Relaxed point defects in Ag2CuAsO4 (P1)

Each is one defect in a periodic cell, named by the atoms that it adds and removes. Nearby atoms may have rearranged, and its site needn't be the most stable one. Unless it was free, the lattice is the bulk crystal's, which may come from another functional.

One interstitial Zn atom (Ag16As8Cu8O32Zn, charge +2), loosely relaxed in r2SCAN:
65
Lattice="-0.7887 -10.0851 0.082 5.8938 0.6728 -8.5889 4.4969 4.4225 8.504" pbc="T T T"
Ag 5.421 -4.454 -8.391
Ag 5.829 0.65 -8.416
As 4.893 -6.913 -6.366
As 5.53 -1.867 -6.437
O 4.035 -8.309 -5.896
O 4.844 -3.317 -5.844
O 6.171 -0.865 -5.218
O 5.418 -6.103 -4.963
Cu 4.884 0.719 -4.372
Cu 4.334 -4.251 -4.269
Ag 2.459 -7.217 -4.21
O 6.67 1.398 -3.234
O 6.291 -3.715 -3.116
O 3.879 -0.326 -3.102
O 3.484 -5.322 -2.959
As 7.721 0.469 -2.263
As 7.423 -4.58 -2.17
As 2.628 0.496 -2.224
Ag 4.751 -2.273 -2.089
As 2.185 -4.655 -2.047
Ag 4.363 -7.358 -1.948
O 6.833 -0.847 -1.658
O 6.69 -5.992 -1.567
O 1.669 -0.746 -1.568
O 1.253 -5.934 -1.449
O 8.088 -3.575 -0.963
O 8.439 1.393 -1.018
O 2.558 -8.612 -0.936
O 2.913 -3.823 -0.706
Ag 4.986 -4.932 -0.275
Cu 6.76 -1.994 -0.166
Ag 5.058 0.063 -0.166
Cu 1.745 -1.878 -0.08
Cu 7.181 2.944 -0.144
Cu 1.264 -7.144 0.047
O 3.58 -1.366 1.043
O 6.08 1.94 1.036
O 3.07 -6.378 1.108
O 5.842 -3.097 1.078
O 8.953 3.399 1.069
Zn 2.519 -4.46 1.17
O 0.958 -3.143 1.158
O 8.427 -1.478 1.168
O 0.357 -8.201 1.348
As 4.636 -2.292 2.004
As 4.895 2.735 2.01
Ag 6.582 -5.166 2.186
Ag 1.977 -0.115 2.321
Ag 6.971 0.084 2.257
O 3.691 -3.638 2.565
O 4 1.491 2.73
O 4.898 -6.371 3.244
Ag 1.167 -5.253 3.237
O 5.314 -1.398 3.277
Cu 3.642 -4.798 4.118
Cu 4.062 0.203 4.163
Ag 2.276 2.162 4.279
Ag 7.19 2.263 4.287
Ag 1.966 -2.762 4.378
O 5.39 -4.225 5.301
O 2.767 -5.896 5.402
O 3.08 -0.923 5.373
O 5.762 0.807 5.484
Ag 3.828 -2.92 6.572
Ag 4.162 2.177 6.582

One interstitial Zn atom (Ag16As8Cu8O32Zn), loosely relaxed in r2SCAN:
65
Lattice="-0.7887 -10.0851 0.082 5.8938 0.6728 -8.5889 4.4969 4.4225 8.504" pbc="T T T"
As 5.048 -6.782 -6.452
As 5.134 -1.663 -6.493
O 4.415 -3.056 -5.864
O 4.122 -8.004 -5.744
O 5.847 -5.817 -5.258
O 6.031 -0.783 -5.343
Cu 4.861 0.827 -4.378
Cu 4.43 -4.193 -4.326
Ag 2.408 -7.267 -4.085
Ag 2.706 -2.225 -4.135
O 6.635 1.409 -3.302
O 6.154 -3.586 -3.209
O 3.902 -0.283 -3.164
O 3.526 -5.376 -3.122
As 7.162 -4.566 -2.259
As 7.63 0.428 -2.323
As 2.27 -4.677 -2.171
As 2.65 0.42 -2.212
Ag 4.284 -7.375 -1.912
Ag 4.631 -2.266 -1.922
O 1.799 -0.964 -1.737
O 6.643 -0.794 -1.698
O 1.43 -6.004 -1.53
O 6.28 -5.826 -1.543
O 7.971 -3.575 -1.125
O 8.381 1.379 -1.12
O 3.018 -3.712 -0.971
O 3.353 1.331 -0.952
Cu 1.215 -1.827 -0.279
Cu 6.794 -1.913 -0.219
Cu 7.028 2.987 -0.198
Cu 1.32 -7.187 -0.03
Ag -0.29 -5.065 0.045
Ag 4.981 -0.024 0.035
Ag 4.703 -5.021 0.182
Ag 9.269 -4.842 0.223
O 0.277 -2.936 0.845
O 8.601 -1.388 1.03
O 6.092 -3.039 1.079
O 6.017 1.966 1.052
O 0.38 -8.286 1.243
O 3.643 -1.652 1.207
O 8.523 3.745 1.176
Ag 2.372 -3.82 1.262
O 2.843 -6.526 1.457
As 4.884 -2.399 2.114
Ag 1.942 -0.336 2.145
As 4.798 2.545 2.126
Ag 6.999 0.016 2.162
Ag 6.394 -5.12 2.595
O 4.012 1.112 2.599
O 4.394 -3.885 2.833
Zn 1.602 -5.476 2.907
O 5.485 -1.339 3.304
O 5.463 3.386 3.442
Ag 1.842 -2.982 3.975
Ag 2.243 1.959 4.074
Cu 3.98 -0.013 4.151
Cu 3.634 -4.886 4.29
O 2.442 -6.03 5.328
O 2.917 -1.094 5.321
O 5.313 -4.28 5.443
O 5.69 0.678 5.407
Ag 4.022 2.108 6.266
Ag 3.783 -2.884 6.609
